Relaxed structures: P21/c As2Se3(010) on P4mm BaTiO3(210)

2 cells of As2Se3(010) on 3 of BaTiO3(210), with [100] along [1-20]; the film is strained by +3.3% and −0.1% in the plane and −0.3% along its normal. The learned potential PET-MAD placed the film on the substrate, for up to three pairs of terminations. DFT then relaxed up to 6 Å on each side of the interface, with the rest of the substrate held and the rest of the film rigid, and the same atoms of each slab alone.

The interface (40 As, 33 Ba, 99 O, 60 Se and 33 Ti atoms), relaxed in r2SCAN+rVV10:
265
Lattice="0 8.891 0 -12.1137 0 0 0 0 57.6" pbc="T T F"
O -8.236 2.6 6.735
O -4.198 2.6 6.735
O -0.16 2.6 6.735
Ti -10.056 2.871 7.167
Ti -6.018 2.871 7.167
Ti -1.98 2.871 7.167
O -10.118 7.292 7.179
O -6.081 7.292 7.179
O -2.043 7.292 7.179
Ba -8.084 8.812 7.816
Ba -4.046 8.812 7.816
Ba -0.008 8.812 7.816
O -10.139 4.438 7.914
O -6.101 4.438 7.914
O -2.063 4.438 7.914
O -10.162 1.781 8.569
O -6.124 1.781 8.569
O -2.086 1.781 8.569
Ti -10.031 6.333 8.623
Ti -5.993 6.333 8.623
Ti -1.955 6.333 8.623
O -8.168 6.262 8.849
O -4.13 6.262 8.849
O -0.092 6.262 8.849
O -10.164 8.058 9.726
O -6.126 8.058 9.726
O -2.088 8.058 9.726
Ba -12.109 3.646 9.756
Ba -8.071 3.646 9.756
Ba -4.033 3.646 9.756
O -8.183 0.906 10.52
O -4.145 0.906 10.52
O -0.107 0.906 10.52
Ti -10.019 0.82 10.657
Ti -5.981 0.82 10.657
Ti -1.944 0.82 10.657
O -10.146 5.273 10.67
O -6.108 5.273 10.67
O -2.07 5.273 10.67
O -10.153 2.625 11.443
O -6.115 2.625 11.443
O -2.077 2.625 11.443
Ba -12.102 7.054 11.438
Ba -8.065 7.054 11.438
Ba -4.027 7.054 11.438
O -10.139 0 12.37
O -6.101 0 12.37
O -2.063 0 12.37
Ti -10.026 4.446 12.37
O -8.161 4.446 12.37
Ti -5.989 4.446 12.37
O -4.123 4.446 12.37
Ti -1.951 4.446 12.37
O -0.085 4.446 12.37
Ba -12.101 1.778 13.259
Ba -8.063 1.778 13.259
Ba -4.025 1.778 13.259
O -10.139 6.224 13.259
O -6.101 6.224 13.259
O -2.063 6.224 13.259
O -10.139 3.556 14.148
O -6.101 3.556 14.148
O -2.063 3.556 14.148
Ti -10.026 8.002 14.148
O -8.161 8.002 14.148
Ti -5.989 8.002 14.148
O -4.123 8.002 14.148
Ti -1.951 8.002 14.148
O -0.085 8.002 14.148
O -10.139 0.889 15.037
O -6.101 0.889 15.037
O -2.063 0.889 15.037
Ba -12.101 5.335 15.037
Ba -8.063 5.335 15.037
Ba -4.025 5.335 15.037
Ti -10.026 2.667 15.927
O -8.161 2.667 15.927
Ti -5.989 2.667 15.927
O -4.123 2.667 15.927
Ti -1.951 2.667 15.927
O -0.085 2.667 15.927
O -10.139 7.113 15.927
O -6.101 7.113 15.927
O -2.063 7.113 15.927
Ba -12.101 0 16.816
Ba -8.063 0 16.816
Ba -4.025 0 16.816
O -10.139 4.446 16.816
O -6.101 4.446 16.816
O -2.063 4.446 16.816
O -10.139 1.778 17.705
O -6.101 1.778 17.705
O -2.063 1.778 17.705
Ti -10.026 6.224 17.705
O -8.161 6.224 17.705
Ti -5.989 6.224 17.705
O -4.123 6.224 17.705
Ti -1.951 6.224 17.705
O -0.085 6.224 17.705
Ba -12.101 3.556 18.594
Ba -8.063 3.556 18.594
Ba -4.025 3.556 18.594
O -10.139 8.002 18.594
O -6.101 8.002 18.594
O -2.063 8.002 18.594
Ti -10.026 0.889 19.483
O -8.161 0.889 19.483
Ti -5.989 0.889 19.483
O -4.123 0.889 19.483
Ti -1.951 0.889 19.483
O -0.085 0.889 19.483
O -10.139 5.335 19.483
O -6.101 5.335 19.483
O -2.063 5.335 19.483
O -10.141 2.681 20.353
O -6.1 2.7 20.385
O -2.072 2.7 20.39
Ba -12.091 7.136 20.401
Ba -8.074 7.142 20.401
Ba -4.028 7.142 20.394
O -10.142 0.032 21.236
O -6.104 0.047 21.23
O -2.065 0.046 21.235
Ti -5.978 4.478 21.209
Ti -1.925 4.476 21.213
Ti -9.987 4.493 21.251
O -8.156 4.457 21.283
O -4.146 4.456 21.301
O -0.116 4.454 21.295
Ba -12.081 1.723 22.102
Ba -8.089 1.729 22.101
Ba -4.028 1.714 22.085
O -10.158 6.188 22.164
O -6.111 6.203 22.168
O -2.098 6.204 22.166
O -10.145 3.524 22.979
O -4.126 7.996 23.044
O -6.108 3.577 23.069
O -2.088 3.58 23.089
Ti -10.05 7.935 23.127
Ti -6.025 7.883 23.104
Ti -1.973 7.879 23.106
O -8.149 7.977 23.054
O -0.094 7.975 23.058
O -10.174 0.8 24.07
O -6.145 0.823 24.071
O -2.093 0.835 24.092
Ba -4.035 5.312 24.135
Ba -12.077 5.328 24.248
Ba -8.08 5.339 24.304
Ti -6.003 2.628 24.587
Ti -1.958 2.629 24.613
Ti -10.02 2.759 24.642
O -8.12 2.542 24.734
O -4.155 2.48 24.703
O -0.124 2.55 24.741
O -2.091 7.149 24.771
O -10.134 7.151 24.765
O -6.077 7.156 24.776
O -10.169 4.178 25.609
Ba -12.088 8.778 25.711
Ba -8.145 8.808 25.667
Ba -4.069 8.8 25.666
O -6.031 4.057 25.9
O -2.258 3.985 25.962
Se -7.87 2.411 27.742
As -5.939 3.928 27.708
Se -0.465 2.381 27.812
As -2.381 3.899 27.777
Se -7.687 6.561 28.045
Se -4.181 2.217 28.137
Se -0.637 6.483 28.062
As -2.307 8.119 28.607
As -5.993 8.219 28.553
Se -10.232 0.188 28.847
Se -10.2 4.504 29.132
Se -4.199 6.751 29.338
As -11.86 1.581 29.962
As -8.262 2.003 30.058
As -8.444 5.73 30.252
As -11.978 5.759 30.347
Se -6.647 0.241 30.635
Se -1.569 0.071 30.688
Se -6.804 4.058 30.681
Se -1.491 4.237 30.862
Se -9.829 4.279 32.76
Se -9.829 8.725 32.76
Se -4.373 4.247 33.046
Se -4.373 8.692 33.046
As -11.498 2.713 33.618
As -11.498 7.158 33.618
As -2.735 2.666 33.842
As -2.735 7.112 33.842
Se -7.065 1.866 33.854
Se -7.065 6.311 33.854
Se -1.007 4.077 34.846
Se -1.007 8.522 34.846
As -8.792 0.453 34.854
As -8.792 4.898 34.854
As -5.443 0.494 35.079
As -5.443 4.939 35.079
Se -10.427 2.029 35.655
Se -10.427 6.475 35.655
Se -3.767 2.053 35.939
Se -3.767 6.498 35.939
Se -7.384 2.237 37.738
Se -7.384 6.682 37.738
Se -0.723 2.273 38.022
Se -0.723 6.719 38.022
As -5.717 3.806 38.59
As -5.717 8.252 38.59
Se -10.144 0.215 38.831
As -2.368 3.851 38.813
Se -10.144 4.661 38.831
As -2.368 8.296 38.813
As -8.417 1.626 39.836
Se -4.096 2.437 39.818
As -8.417 6.072 39.836
Se -4.096 6.883 39.818
As -11.768 1.584 40.057
As -11.768 6.029 40.057
Se -6.777 0.049 40.63
Se -6.777 4.494 40.63
Se -1.328 0.02 40.907
Se -1.328 4.465 40.907
Se -9.829 4.279 42.711
Se -9.829 8.725 42.711
Se -4.373 4.247 42.997
Se -4.373 8.692 42.997
As -11.498 2.713 43.569
As -11.498 7.158 43.569
Se -7.065 1.866 43.805
As -2.735 2.666 43.793
Se -7.065 6.311 43.805
As -2.735 7.112 43.793
As -8.792 0.453 44.805
Se -1.007 4.077 44.797
As -8.792 4.898 44.805
Se -1.007 8.522 44.797
As -5.443 0.494 45.03
As -5.443 4.939 45.03
Se -10.427 2.029 45.606
Se -10.427 6.475 45.606
Se -3.767 2.053 45.891
Se -3.767 6.498 45.891
Se -7.326 2.378 47.776
Se -7.326 6.823 47.776
Se -0.642 2.383 47.958
Se -0.642 6.828 47.958
As -5.644 3.94 48.621
As -5.644 8.386 48.621
As -2.293 3.972 48.756
As -2.293 8.417 48.756
Se -10.062 0.329 48.89
Se -10.062 4.774 48.89
Se -4.01 2.558 49.776
Se -4.01 7.004 49.776
As -8.334 1.745 49.865
As -8.334 6.191 49.865
As -11.739 1.724 50.02
As -11.739 6.17 50.02
Se -6.675 0.168 50.672
Se -6.675 4.614 50.672
Se -1.284 0.146 50.837
Se -1.284 4.592 50.837

The strained slab of P21/c As2Se3(010) alone (40 As and 60 Se atoms), relaxed in r2SCAN+rVV10:
100
Lattice="0 8.891 0 -12.1137 0 0 0 0 38.4" pbc="T T F"
Se -7.421 2.464 7.698
Se -7.422 6.909 7.698
Se -0.656 2.486 7.865
Se -0.656 6.932 7.867
As -5.736 4.007 8.498
As -5.738 8.452 8.499
Se -10.119 0.42 8.745
As -2.345 4.034 8.658
Se -10.117 4.866 8.745
As -2.347 8.479 8.658
Se -4.062 2.634 9.666
Se -4.064 7.08 9.668
As -8.415 1.822 9.785
As -8.415 6.269 9.787
As -11.757 1.786 9.913
As -11.756 6.231 9.913
Se -6.745 0.249 10.554
Se -6.745 4.694 10.551
Se -1.355 0.249 10.743
Se -1.354 4.695 10.743
Se -9.886 4.329 12.635
Se -9.886 8.774 12.635
Se -4.431 4.296 12.921
Se -4.431 8.742 12.921
As -11.555 2.762 13.493
As -11.555 7.208 13.493
Se -7.122 1.915 13.728
As -2.792 2.716 13.717
Se -7.122 6.36 13.728
As -2.792 7.161 13.717
As -8.849 0.502 14.729
Se -1.064 4.126 14.721
As -8.849 4.947 14.729
Se -1.064 8.572 14.721
As -5.5 0.543 14.954
As -5.5 4.989 14.954
Se -10.484 2.079 15.53
Se -10.484 6.524 15.53
Se -3.824 2.102 15.814
Se -3.824 6.548 15.814
Se -7.441 2.286 17.613
Se -7.441 6.732 17.613
Se -0.78 2.323 17.896
Se -0.78 6.768 17.896
As -5.774 3.856 18.464
As -5.774 8.301 18.464
Se -10.201 0.265 18.705
As -2.425 3.9 18.687
Se -10.201 4.71 18.705
As -2.425 8.346 18.687
As -8.474 1.676 19.71
Se -4.152 2.487 19.693
As -8.474 6.121 19.71
Se -4.152 6.932 19.693
As -11.825 1.633 19.931
As -11.825 6.078 19.931
Se -6.834 0.098 20.505
Se -6.834 4.543 20.505
Se -1.385 0.069 20.782
Se -1.385 4.514 20.782
Se -9.886 4.329 22.586
Se -9.886 8.774 22.586
Se -4.431 4.296 22.872
Se -4.431 8.742 22.872
As -11.555 2.762 23.444
As -11.555 7.208 23.444
Se -7.122 1.915 23.679
As -2.792 2.716 23.668
Se -7.122 6.36 23.679
As -2.792 7.161 23.668
As -8.849 0.502 24.68
Se -1.064 4.126 24.672
As -8.849 4.947 24.68
Se -1.064 8.572 24.672
As -5.5 0.543 24.905
As -5.5 4.989 24.905
Se -10.484 2.079 25.481
Se -10.484 6.524 25.481
Se -3.824 2.102 25.765
Se -3.824 6.548 25.765
Se -7.383 2.427 27.65
Se -7.383 6.873 27.65
Se -0.699 2.432 27.833
Se -0.699 6.878 27.833
As -5.701 3.99 28.495
As -5.701 8.435 28.495
As -2.35 4.021 28.631
As -2.35 8.467 28.631
Se -10.12 0.378 28.764
Se -10.12 4.824 28.764
As -8.391 1.795 29.74
Se -4.067 2.608 29.651
As -8.391 6.24 29.74
Se -4.067 7.053 29.651
As -11.796 1.773 29.895
As -11.796 6.219 29.895
Se -6.731 0.218 30.547
Se -6.731 4.663 30.547
Se -1.341 0.196 30.712
Se -1.341 4.641 30.712

The interface (40 As, 33 Ba, 99 O, 60 Se and 33 Ti atoms), relaxed in r2SCAN+rVV10:
265
Lattice="0 8.891 0 -12.1137 0 0 0 0 57.6" pbc="T T F"
O -10.15 1.147 6.934
O -6.112 1.147 6.934
O -2.075 1.147 6.934
Ba -8.103 5.435 7.066
Ba -4.065 5.435 7.066
Ba -0.027 5.435 7.066
O -8.145 2.899 7.722
O -4.107 2.899 7.722
O -0.069 2.899 7.722
O -10.139 7.042 7.788
O -6.101 7.042 7.788
O -2.063 7.042 7.788
Ti -10.059 2.573 7.911
Ti -6.021 2.573 7.911
Ti -1.983 2.573 7.911
Ba -12.102 0.02 8.365
Ba -8.064 0.02 8.365
Ba -4.026 0.02 8.365
O -10.158 4.552 8.521
O -6.12 4.552 8.521
O -2.083 4.552 8.521
Ti -10.067 6.312 9.497
O -8.152 6.265 9.529
Ti -6.029 6.312 9.497
O -4.114 6.265 9.529
Ti -1.991 6.312 9.497
O -0.076 6.265 9.529
O -10.14 1.81 9.572
O -6.102 1.81 9.572
O -2.064 1.81 9.572
O -10.159 8.04 10.415
O -6.122 8.04 10.415
O -2.084 8.04 10.415
Ba -12.105 3.605 10.468
Ba -8.067 3.605 10.468
Ba -4.029 3.605 10.468
Ti -9.999 0.859 11.334
O -8.175 0.886 11.295
Ti -5.961 0.859 11.334
O -4.137 0.886 11.295
Ti -1.923 0.859 11.334
O -0.099 0.886 11.295
O -10.143 5.321 11.334
O -6.105 5.321 11.334
O -2.067 5.321 11.334
O -10.139 2.667 12.204
O -6.101 2.667 12.204
O -2.063 2.667 12.204
Ba -12.101 7.113 12.204
Ba -8.063 7.113 12.204
Ba -4.025 7.113 12.204
O -10.139 0 13.093
O -6.101 0 13.093
O -2.063 0 13.093
Ti -10.026 4.446 13.093
O -8.161 4.446 13.093
Ti -5.989 4.446 13.093
O -4.123 4.446 13.093
Ti -1.951 4.446 13.093
O -0.085 4.446 13.093
Ba -12.101 1.778 13.982
Ba -8.063 1.778 13.982
Ba -4.025 1.778 13.982
O -10.139 6.224 13.982
O -6.101 6.224 13.982
O -2.063 6.224 13.982
O -10.139 3.556 14.872
O -6.101 3.556 14.872
O -2.063 3.556 14.872
Ti -10.026 8.002 14.872
O -8.161 8.002 14.872
Ti -5.989 8.002 14.872
O -4.123 8.002 14.872
Ti -1.951 8.002 14.872
O -0.085 8.002 14.872
O -10.139 0.889 15.761
O -6.101 0.889 15.761
O -2.063 0.889 15.761
Ba -12.101 5.335 15.761
Ba -8.063 5.335 15.761
Ba -4.025 5.335 15.761
Ti -10.026 2.667 16.65
O -8.161 2.667 16.65
Ti -5.989 2.667 16.65
O -4.123 2.667 16.65
Ti -1.951 2.667 16.65
O -0.085 2.667 16.65
O -10.139 7.113 16.65
O -6.101 7.113 16.65
O -2.063 7.113 16.65
Ba -12.101 0 17.539
Ba -8.063 0 17.539
Ba -4.025 0 17.539
O -10.139 4.446 17.539
O -6.101 4.446 17.539
O -2.063 4.446 17.539
O -10.139 1.778 18.428
O -6.101 1.778 18.428
O -2.063 1.778 18.428
Ti -10.026 6.224 18.428
O -8.161 6.224 18.428
Ti -5.989 6.224 18.428
O -4.123 6.224 18.428
Ti -1.951 6.224 18.428
O -0.085 6.224 18.428
Ba -12.101 3.556 19.317
Ba -8.063 3.556 19.317
Ba -4.025 3.556 19.317
O -10.139 8.002 19.317
O -6.101 8.002 19.317
O -2.063 8.002 19.317
Ti -10.026 0.889 20.206
O -8.161 0.889 20.206
Ti -5.989 0.889 20.206
O -4.123 0.889 20.206
Ti -1.951 0.889 20.206
O -0.085 0.889 20.206
O -10.139 5.335 20.206
O -6.101 5.335 20.206
O -2.063 5.335 20.206
O -10.156 2.704 21.13
O -6.104 2.71 21.117
Ba -12.099 7.169 21.142
Ba -8.053 7.155 21.127
Ba -4.045 7.183 21.148
O -2.08 2.708 21.172
O -10.156 0.055 21.897
O -6.096 0.067 21.913
O -2.068 0.062 21.911
Ti -10.018 4.507 21.936
Ti -5.968 4.496 21.948
Ti -1.965 4.547 21.881
O -8.185 4.431 22.042
O -4.11 4.413 22.07
O -0.132 4.413 22.093
Ba -8.089 1.678 22.754
Ba -0.01 1.692 22.794
O -10.157 6.172 22.849
Ba -4.004 1.703 22.891
O -2.099 6.141 22.878
O -6.105 6.17 22.859
O -0.087 7.933 23.722
O -8.158 7.97 23.695
O -4.109 7.971 23.735
O -6.124 3.554 23.882
Ti -10.036 7.899 23.913
O -10.138 3.568 23.953
Ti -5.987 7.939 23.958
Ti -1.966 7.894 23.965
O -2.142 3.496 24.445
O -10.118 0.906 24.58
O -6.065 0.888 24.67
O -1.984 0.865 24.726
Ba -4.094 5.393 24.819
Ba -8.074 5.467 24.75
Ba -0.01 5.441 24.862
Ti -6.383 2.504 25.335
Ti -10.08 2.464 25.355
O -10.089 6.988 25.394
O -6.095 7.008 25.432
O -2.07 6.958 25.423
Ti -1.636 2.33 25.662
O -8.197 2.739 25.693
O -11.974 2.663 25.773
O -5.14 3.163 26.478
Se -2.608 4.165 27.59
Se -2.405 0.145 27.741
Se -9.569 0.033 27.784
Se -9.436 4.223 27.759
As -4.171 7.377 28.083
As -7.8 7.303 28.245
As -4.465 2.692 28.301
As -7.713 2.7 28.626
Se -12.081 6.382 28.575
Se -12.037 2.038 28.958
Se -5.969 8.591 29.223
Se -6.027 4.224 29.45
As -1.649 4.93 29.701
As -10.436 5.077 29.785
As -10.368 0.604 29.972
As -1.741 0.755 30.008
Se -3.402 6.512 30.208
Se -8.631 6.585 30.409
Se -3.27 2.416 30.642
Se -8.654 2.161 30.759
Se -0.213 2.414 32.562
Se -0.213 6.859 32.562
Se -5.668 2.446 32.848
Se -5.668 6.892 32.848
As -10.657 3.98 33.42
As -10.657 8.426 33.42
As -7.307 4.027 33.644
As -7.307 8.472 33.644
Se -2.977 0.382 33.656
Se -2.977 4.827 33.656
Se -9.035 2.616 34.649
Se -9.035 7.062 34.649
As -1.25 1.795 34.656
As -1.25 6.24 34.656
As -4.599 1.754 34.882
As -4.599 6.199 34.882
Se -11.728 0.218 35.457
Se -11.728 4.664 35.457
Se -6.275 0.195 35.742
Se -6.275 4.64 35.742
Se -2.658 0.011 37.54
Se -2.658 4.456 37.54
Se -9.319 4.42 37.824
Se -9.319 8.865 37.824
As -4.325 2.887 38.392
As -4.325 7.332 38.392
Se -12.012 2.032 38.633
As -7.674 2.842 38.615
Se -12.012 6.478 38.633
As -7.674 7.288 38.615
As -1.625 0.621 39.638
Se -5.947 4.256 39.62
As -1.625 5.067 39.638
Se -5.947 8.701 39.62
As -10.387 0.664 39.859
As -10.387 5.109 39.859
Se -3.265 2.199 40.432
Se -3.265 6.644 40.432
Se -8.714 2.228 40.709
Se -8.714 6.673 40.709
Se -0.213 2.414 42.513
Se -0.213 6.859 42.513
Se -5.668 2.446 42.799
Se -5.668 6.892 42.799
As -10.657 3.98 43.371
As -10.657 8.426 43.371
Se -2.977 0.382 43.607
As -7.307 4.027 43.596
Se -2.977 4.827 43.607
As -7.307 8.472 43.596
As -1.25 1.795 44.607
Se -9.035 2.616 44.6
As -1.25 6.24 44.607
Se -9.035 7.062 44.6
As -4.599 1.754 44.833
As -4.599 6.199 44.833
Se -11.728 0.218 45.408
Se -11.728 4.664 45.408
Se -6.275 0.195 45.693
Se -6.275 4.64 45.693
Se -2.716 4.315 47.578
Se -2.716 8.761 47.578
Se -9.4 4.31 47.761
Se -9.4 8.756 47.761
As -4.398 2.753 48.423
As -4.398 7.198 48.423
As -7.749 2.721 48.558
As -7.749 7.167 48.558
Se -12.093 1.919 48.692
Se -12.093 6.364 48.692
Se -6.032 4.135 49.578
Se -6.032 8.58 49.578
As -1.708 0.502 49.668
As -1.708 4.948 49.668
As -10.417 0.524 49.822
As -10.417 4.969 49.822
Se -3.367 2.079 50.474
Se -3.367 6.525 50.474
Se -8.758 2.101 50.639
Se -8.758 6.547 50.639
